Relaxed point defects in CdPAs (Pna21)

Each is one defect in a periodic cell, named by the atoms that it adds and removes. Nearby atoms may have rearranged, and its site needn't be the most stable one. Unless it was free, the lattice is the bulk crystal's, which may come from another functional.

P in place of one Cd atom (As32Cd31P33, charge +3), relaxed in r2SCAN:
96
Lattice="-10.085 0 10.7829 10.085 0 10.7829 -10.085 11.1619 0" pbc="T T T"
As -4.969 4.278 2.169
As -10.106 9.817 2.18
P -8.755 8.149 3.138
P -3.774 5.934 3.193
Cd -1.558 4.913 4.005
Cd -6.657 3.447 4.08
Cd -6.613 9.01 4.19
Cd -11.841 10.579 4.246
As -10.117 7.136 4.761
As -5.111 1.341 4.885
As -0.006 1.372 4.863
As -5.068 6.913 4.871
P -1.209 3.075 5.812
P -6.278 5.253 5.893
P -11.327 8.722 5.899
P -6.23 10.827 5.943
Cd -8.454 6.277 6.744
Cd 1.686 0.636 6.834
Cd -3.422 2.159 6.791
Cd -3.388 7.741 6.778
As 0.056 4.093 7.5
As -9.972 4.094 7.609
As -4.954 4.279 7.551
As -10.053 9.734 7.573
As -4.921 9.847 7.596
As -15.073 9.861 7.573
P 6.302 0.4 8.605
P -8.745 2.434 8.611
P 1.245 2.456 8.586
P -3.766 5.948 8.574
P -8.864 8.054 8.584
P -3.872 0.386 8.662
Cd -1.619 4.907 9.43
Cd -16.777 8.956 9.394
Cd -1.648 10.456 9.362
Cd 3.412 3.445 9.466
Cd -6.623 3.527 9.481
Cd -11.708 4.932 9.473
Cd -6.661 9.025 9.464
Cd -11.75 10.561 9.493
As -15.191 6.918 10.246
As -5.034 6.972 10.239
As -0.048 7.05 10.238
As 4.97 1.349 10.266
As -10.098 1.416 10.327
As -5.176 1.401 10.324
As -0.059 1.472 10.25
As -10.177 7.055 10.255
P -1.177 8.764 11.224
P -11.331 3.089 11.325
P -1.221 3.157 11.269
P 3.799 5.247 11.283
P -6.231 5.314 11.278
P -11.34 8.745 11.282
P -16.472 10.824 11.286
P -6.28 10.821 11.286
P -8.669 0.613 12.146
Cd -8.397 6.329 12.108
Cd -13.49 7.703 12.137
Cd 1.637 0.67 12.156
Cd -3.382 2.181 12.168
Cd 6.614 2.163 12.186
Cd 1.63 6.241 12.16
Cd -3.398 7.79 12.198
As -9.897 4.063 12.848
As -4.929 4.295 12.917
As -10.01 9.723 12.929
As -15.175 9.902 12.939
As 0.074 4.143 12.951
As -4.983 9.843 12.961
P -8.826 2.269 13.815
P -3.8 0.349 13.933
P 6.259 0.367 13.983
P 1.256 2.467 13.979
P -3.77 5.952 13.988
P -8.834 8.051 13.959
Cd -6.557 3.329 14.78
Cd -11.696 10.523 14.821
Cd -1.601 4.946 14.862
Cd -6.661 9.012 14.866
As -0.076 1.488 15.633
As -5.124 6.897 15.641
As -10.133 7.03 15.602
As -5.037 1.309 15.657
P -6.298 5.183 16.62
P -11.33 8.702 16.611
P -1.211 3.166 16.701
P -6.295 10.823 16.678
Cd 1.609 0.644 17.513
Cd -8.462 6.183 17.509
Cd -3.388 2.189 17.563
Cd -3.442 7.715 17.551
As -4.999 4.235 18.327
As -10.02 9.686 18.276
P -8.861 7.997 19.315
P -3.814 5.905 19.359

One Cd vacancy (As32Cd31P32, charge -2), relaxed in r2SCAN:
95
Lattice="-10.085 0 10.7829 10.085 0 10.7829 -10.085 11.1619 0" pbc="T T T"
As -9.85 9.784 2.013
As -4.951 4.256 2.159
P -3.793 5.938 3.196
P -8.864 8.059 3.177
Cd -11.552 10.538 3.938
Cd -6.668 9.031 4.021
Cd -6.632 3.421 4.067
Cd -1.616 4.942 4.08
As -0.044 1.519 4.828
As -5.08 1.311 4.854
As -5.119 6.915 4.857
As -10.15 7.048 4.859
P -11.334 8.736 5.844
P -1.246 3.157 5.906
P -6.284 5.229 5.894
P -6.282 10.815 5.883
Cd 1.607 0.652 6.726
Cd -3.409 2.14 6.777
Cd -8.482 6.2 6.767
Cd -3.429 7.727 6.77
As -10.019 9.697 7.531
As -10.022 4.091 7.565
As 0.075 4.14 7.565
As -4.983 4.241 7.568
As -15.091 9.821 7.604
As -4.964 9.846 7.561
P -3.793 0.333 8.58
P 6.317 0.341 8.598
P -8.861 2.414 8.633
P 1.256 2.455 8.581
P -3.801 5.914 8.587
P -8.839 8.027 8.578
Cd -11.7 10.505 9.445
Cd -6.66 3.373 9.486
Cd 3.44 3.435 9.471
Cd -11.71 4.889 9.479
Cd -1.606 4.959 9.481
Cd -6.65 9.005 9.458
Cd -16.806 9.169 9.61
Cd -1.518 10.679 9.55
As -0.063 1.463 10.242
As -15.223 6.939 10.236
As -10.153 7.034 10.241
As -5.109 1.294 10.275
As 4.994 1.335 10.255
As -5.111 6.897 10.262
As -0.068 7.061 10.26
As -9.933 1.409 10.463
P -11.285 3.082 11.268
P -1.244 3.13 11.281
P -6.292 5.22 11.289
P 3.806 5.247 11.288
P -11.331 8.704 11.271
P -1.236 8.747 11.291
P -6.28 10.821 11.28
P -16.514 10.971 11.412
Cd 1.617 0.639 12.156
Cd 6.711 2.128 12.164
Cd -3.445 2.155 12.16
Cd -8.501 6.165 12.17
Cd 1.627 6.255 12.168
Cd -3.397 7.727 12.15
Cd -13.541 7.756 12.156
As 0.073 4.122 12.941
As -10.025 9.696 12.943
As -4.965 9.831 12.946
As -15.084 9.866 12.901
As -10.027 4.086 12.986
As -4.994 4.248 12.977
P -8.829 2.347 13.876
P -3.801 0.345 13.977
P 6.323 0.318 13.977
P 1.255 2.449 13.976
P -3.795 5.922 13.975
P -8.833 8.025 13.971
Cd -6.779 3.444 14.841
Cd -1.608 4.944 14.861
Cd -6.651 9.012 14.855
Cd -11.713 10.519 14.857
As -5.127 1.344 15.627
As -0.048 1.453 15.646
As -5.096 6.911 15.649
As -10.138 7.053 15.654
P -1.243 3.121 16.666
P -6.282 5.236 16.677
P -11.325 8.721 16.68
P -6.275 10.811 16.683
Cd -3.435 2.134 17.541
Cd 1.633 0.646 17.584
Cd -8.443 6.257 17.578
Cd -3.419 7.762 17.561
As -4.96 4.268 18.345
As -10.033 9.719 18.355
P -3.789 5.944 19.382
P -8.83 8.066 19.393
